Relaxed structures from a DFT study of the gas-phase reaction HfCp2Cl2 + Si(O)(OSiH3)2 → Hf(OSi(OSiH3)2(cyclo[CHCHCHCHCH]))CpCl2; second reactant: a molecular model of a silanone, surface modeled: silica

They can include metastable forms and fragments. Learned potentials proposed many of the starting structures.

A free molecule (10 C, 2 Cl, 16 H, 1 Hf, 3 O and 3 Si atoms, singlet), relaxed in ωB97X-D3(BJ):
35
pbc="F F F"
Hf 1.717 -0.637 0.327
C 2.097 1.343 1.76
H 1.622 1.348 2.742
C 1.524 1.821 0.554
H 0.524 2.237 0.439
C 2.448 1.583 -0.493
H 2.292 1.801 -1.549
C 3.608 0.981 0.071
H 4.489 0.656 -0.482
C 3.392 0.835 1.461
H 4.078 0.379 2.174
Cl 2.272 -2.225 1.988
Cl 2.368 -1.647 -1.708
O -0.216 -0.652 0.382
Si -1.79 -0.777 0.008
O -2.171 -2.351 -0.147
Si -1.338 -3.705 0.294
H -1.162 -3.738 1.768
H -0.007 -3.713 -0.363
H -2.126 -4.88 -0.149
O -2.655 -0.116 1.224
Si -2.152 0.67 2.577
H -1.404 1.902 2.206
H -3.351 1.045 3.363
H -1.261 -0.194 3.393
C -2.18 0.103 -1.596
H -3.229 -0.14 -1.831
C -1.164 -0.351 -2.593
H -1.094 -1.369 -2.978
C -0.32 0.678 -2.859
H 0.556 0.63 -3.511
C -0.766 1.864 -2.13
H -0.281 2.843 -2.168
C -1.874 1.553 -1.41
H -2.448 2.222 -0.766

The reactants' complex (10 C, 2 Cl, 16 H, 1 Hf, 3 O and 3 Si atoms, singlet), relaxed in ωB97X-D3(BJ):
35
pbc="F F F"
Hf -0.728 -0.986 -0.113
C -2.213 -0.859 -2.081
H -3.289 -0.846 -1.908
C -1.367 0.282 -2.149
H -1.638 1.329 -2.018
C -0.045 -0.167 -2.363
H 0.813 0.5 -2.431
C -0.058 -1.586 -2.402
H 0.806 -2.232 -2.557
C -1.408 -2.013 -2.247
H -1.762 -3.043 -2.259
C 0.744 -2.633 1.06
H 1.824 -2.53 0.956
C -0.104 -3.373 0.211
H 0.207 -3.957 -0.654
C -1.441 -3.209 0.675
H -2.333 -3.662 0.244
C -1.398 -2.408 1.847
H -2.258 -2.089 2.433
C -0.059 -2.029 2.071
H 0.296 -1.369 2.863
Cl -2.379 0.402 0.912
Cl 1.27 0.421 0.494
O 0.32 2.665 -1.453
Si 0.802 2.671 -0.006
O -0.158 2.969 1.253
Si -0.46 2.702 2.838
H -1.899 2.937 3.099
H 0.351 3.633 3.663
H -0.105 1.308 3.212
O 2.293 3.207 0.375
Si 3.549 3.441 -0.671
H 3.282 4.579 -1.581
H 4.75 3.735 0.152
H 3.795 2.209 -1.465
